Relaxed structures: MgNiO3

One point defect at a time was put into MgNiO3: O vacancy; Mg-on-Ni antisite. The perfect cell has 40 atoms. Its lattice was held, and the atoms relaxed.

MgNiO3 (R-3), relaxed in PBEsol:
{"group": "R-3", "cell": {"a": 4.892, "c": 13.475}, "sites": [["Mg", "6c", 0, 0, 0.1385], ["Ni", "6c", 0, 0, 0.34], ["O", "18f", 0.0181, 0.3791, 0.9229]]}

A neutral O vacancy in MgNiO3 (R-3), 40-atom cell, spin-polarized, relaxed in PBEsol:
39
Lattice="-4.8921 2.8245 -4.4917 0 5.649 4.4917 4.8921 2.8245 -4.4917" pbc="T T T"
Mg -0.013 5.629 -7.124
O 0.99 4.477 -5.658
O -1.482 5.55 -5.502
O 0.579 6.992 -5.487
Ni -2.441 4.238 -4.576
Ni 2.475 4.243 -4.597
Ni -0.039 8.491 -4.61
Ni -0.006 5.606 -4.404
O -3.083 2.902 -3.453
O 1.783 2.906 -3.488
O 3.935 4.342 -3.45
O 1.603 5.447 -3.455
O 1.429 8.545 -3.464
O -0.966 4.373 -3.44
O -3.261 5.465 -3.45
O -0.892 9.607 -3.406
Mg -0.012 2.833 -2.617
Mg -2.53 7.074 -2.551
Mg 2.45 7.051 -2.633
Mg 2.442 4.22 -1.905
Mg -2.5 4.216 -1.836
Mg 0.076 8.568 -1.772
O -1.599 5.85 -1.074
O 0.942 6.938 -1.077
O -3.873 7.017 -1.052
O 0.851 1.615 -1.043
O -1.45 2.719 -1.03
O 0.645 4.159 -1.04
O 3.253 5.805 -1.017
O -1.761 8.393 -1.036
O 3.099 8.37 -1.036
Ni -0.004 5.643 -0.101
Ni 0.017 2.826 0.094
Ni 2.424 7.05 0.084
Ni -2.442 7.058 0.096
O -0.629 4.31 1.039
O 1.473 5.757 1.025
O -0.838 6.86 1.042
Mg -0.01 5.675 2.62

A neutral O vacancy in MgNiO3 (R-3), 40-atom cell, spin-polarized, relaxed in r2SCAN:
39
Lattice="-4.8784 2.8165 -4.5047 0 5.6331 4.5047 4.8784 2.8165 -4.5047" pbc="T T T"
Mg -0.009 5.612 -7.125
O 0.979 4.442 -5.662
O -1.483 5.538 -5.513
O 0.591 6.969 -5.512
Ni -2.434 4.228 -4.583
Ni 2.468 4.226 -4.603
Ni -0.028 8.481 -4.641
Ni 0.004 5.574 -4.423
O -3.082 2.894 -3.465
O 1.778 2.893 -3.494
O 3.933 4.322 -3.462
O 1.611 5.43 -3.461
O -3.248 5.459 -3.462
O 1.431 8.514 -3.477
O -0.968 4.344 -3.445
O -0.888 9.583 -3.416
Mg -0.008 2.824 -2.616
Mg 2.445 7.029 -2.631
Mg -2.555 7.057 -2.533
Mg -2.485 4.202 -1.853
Mg 2.437 4.208 -1.917
Mg 0.076 8.545 -1.796
O -1.601 5.834 -1.079
O 0.934 6.925 -1.079
O -3.871 7.025 -1.051
O 0.848 1.609 -1.045
O -1.45 2.71 -1.031
O 0.646 4.149 -1.043
O 3.237 5.789 -1.03
O 3.096 8.346 -1.035
O -1.749 8.371 -1.033
Ni -0.006 5.629 -0.099
Ni 0.016 2.818 0.088
Ni -2.438 7.044 0.093
Ni 2.418 7.029 0.078
O -0.633 4.3 1.039
O 1.471 5.737 1.022
O -0.831 6.846 1.044
Mg -0.017 5.67 2.617

A neutral Mg-on-Ni antisite in MgNiO3 (R-3), 40-atom cell, spin-polarized, relaxed in PBEsol:
{"group": "R3", "cell": {"a": 9.784, "c": 13.475}, "sites": [["Mg", "3a", 0, 0, 0.1377], ["Mg", "3a", 0, 0, 0.6489], ["Mg", "3a", 0, 0, 0.855], ["Mg", "9b", 0.0002, 0.4978, 0.8614], ["Mg", "9b", 0.1671, 0.8316, 0.4714], ["Ni", "3a", 0, 0, 0.3397], ["Ni", "9b", 0.0003, 0.4999, 0.6606], ["Ni", "9b", 0.167, 0.8312, 0.6733], ["O", "9b", 0.0073, 0.3189, 0.0751], ["O", "9b", 0.0119, 0.8202, 0.0794], ["O", "9b", 0.0199, 0.6732, 0.5926], ["O", "9b", 0.0244, 0.8532, 0.7497], ["O", "9b", 0.0309, 0.1924, 0.5832], ["O", "9b", 0.158, 0.0153, 0.256], ["O", "9b", 0.1586, 0.4857, 0.5926], ["O", "9b", 0.1749, 0.1513, 0.4106]]}
